Relaxed surfaces of SiCaF6 (R-3)

Miller indices refer to the conventional cell with roughly a = 5.3 Å, c = 13.5 Å. A slab's termination, or an adsorbate's site, needn't be the most stable one. Unless it was free, the lattice is the bulk crystal's, which may come from another functional.

A (01-12) slab (3 Ca, 18 F and 3 Si atoms), relaxed in r2SCAN+rVV10:
24
Lattice="5.1737 0 0 0 5.4564 0 0 0 25.6687" pbc="T T F"
F 0.575 0.334 7.617
F 4.252 1.897 8.681
F 3.742 4.998 8.693
Si 5.104 0.475 9.106
Ca 2.515 3.218 9.21
F 1.259 1.428 9.622
F 0.737 4.512 9.626
F 4.474 0.633 10.689
F 3.247 3.408 11.283
F 1.23 2.671 12.343
F 1.815 4.99 12.383
Ca 0 0.826 12.834
Si 2.587 3.555 12.834
F 3.359 2.119 13.285
F 3.944 4.438 13.326
F 1.927 3.701 14.385
F 0.7 1.02 14.98
F 3.915 0.225 16.047
F 4.437 2.597 16.043
Ca 2.658 3.891 16.459
Si 0.07 1.178 16.563
F 1.432 2.111 16.975
F 0.921 5.212 16.988
F 4.599 1.319 18.052

A (01-12) slab (5 Ca, 30 F and 5 Si atoms), relaxed in r2SCAN+rVV10 with the first 14 atoms held:
40
Lattice="5.1737 0 0 0 5.4564 0 0 0 33.1677" pbc="T T F"
F 3.368 2.118 13.248
F 3.959 4.432 13.276
F 1.996 3.691 14.409
F 0.591 0.966 15.009
F 3.801 0.225 16.142
F 4.392 2.539 16.17
Si 0 1.102 16.584
Ca 2.587 3.83 16.584
F 1.372 1.979 17.026
F 0.782 5.121 16.998
F 4.583 1.238 18.159
F 3.177 3.969 18.759
F 1.805 0.086 19.919
F 1.215 3.228 19.891
F 0.567 0.355 7.607
F 4.233 1.913 8.662
F 3.729 5.013 8.669
Si 5.085 0.493 9.092
Ca 2.494 3.237 9.187
F 1.234 1.45 9.618
F 0.72 4.533 9.616
F 4.446 0.647 10.67
F 3.191 3.414 11.262
F 1.21 2.68 12.384
F 1.806 4.996 12.413
Ca 5.167 0.825 12.811
Si 2.585 3.557 12.839
Si 2.588 4.103 20.329
Ca 0.007 1.379 20.357
F 3.368 2.664 20.755
F 3.963 4.98 20.783
F 1.983 4.246 21.906
F 0.728 1.557 22.497
F 3.939 0.754 23.549
F 4.454 3.127 23.552
Ca 2.68 4.423 23.981
Si 0.089 1.71 24.076
F 0.94 0.29 24.506
F 1.445 2.647 24.499
F 4.606 1.848 25.561
